Relaxed crystal structures

Nd2EuVSe6 (P-3m1), relaxed in r2SCAN:
{"group": "P-3m1", "cell": {"a": 4.632, "c": 14.216}, "sites": [["Nd", "2d", "1/3", "2/3", 0.2478], ["Eu", "1a", 0, 0, 0], ["V", "1b", 0, 0, 0.5], ["Se", "2c", 0, 0, 0.3153], ["Se", "2d", "1/3", "2/3", 0.4666], ["Se", "2d", "1/3", "2/3", 0.885]]}

Nd2EuVSe6 (Pnnm), relaxed in r2SCAN:
{"group": "Pnnm", "cell": {"a": 14.497, "b": 16.963, "c": 4.035}, "sites": [["Nd", "4g", 0.054, 0.2192, 0], ["Eu", "4g", 0.2623, 0.4026, 0], ["Nd", "4g", 0.3209, 0.1489, 0.5], ["V", "2b", 0, 0, 0.5], ["V", "2d", 0, 0.5, 0.5], ["Se", "4g", 0.1884, 0.2875, 0.5], ["Se", "4g", 0.4034, 0.2544, 0], ["Se", "4g", 0.0208, 0.4035, 0], ["Se", "4g", 0.1757, 0.521, 0.5], ["Se", "4g", 0.9212, 0.0723, 0], ["Se", "4g", 0.1243, 0.1008, 0.5]]}

Nd2EuVSe6 (P21212), relaxed in r2SCAN:
{"group": "P2_12_12", "cell": {"a": 14.42, "b": 16.998, "c": 4.062}, "sites": [["Nd", "4c", 0.0497, 0.2186, 0.2592], ["Eu", "4c", 0.2565, 0.3994, 0.2587], ["Nd", "4c", 0.3196, 0.1472, 0.7461], ["V", "2a", 0, 0, 0.6591], ["V", "2b", 0, 0.5, 0.7527], ["Se", "4c", 0.1848, 0.284, 0.7571], ["Se", "4c", 0.3993, 0.2542, 0.2464], ["Se", "4c", 0.0203, 0.4027, 0.2537], ["Se", "4c", 0.1773, 0.5204, 0.7544], ["Se", "4c", 0.9171, 0.0712, 0.2305], ["Se", "4c", 0.1189, 0.0994, 0.7586]]}

Nd2EuVSe6 (Pnn2), relaxed in r2SCAN:
{"group": "Pnn2", "cell": {"a": 14.405, "b": 16.973, "c": 4.074}, "sites": [["Nd", "4c", 0.0493, 0.2185, 0], ["Nd", "4c", 0.1799, 0.647, 0.0066], ["Eu", "4c", 0.2448, 0.8992, 0.5108], ["V", "2a", 0, 0, 0.598], ["V", "2b", 0, 0.5, 0.5069], ["Se", "4c", 0.0207, 0.4025, 0.0066], ["Se", "4c", 0.0832, 0.9291, 0.0257], ["Se", "4c", 0.1011, 0.7548, 0.5051], ["Se", "4c", 0.1186, 0.0995, 0.4982], ["Se", "4c", 0.1779, 0.5206, 0.5067], ["Se", "4c", 0.1845, 0.2836, 0.5064]]}
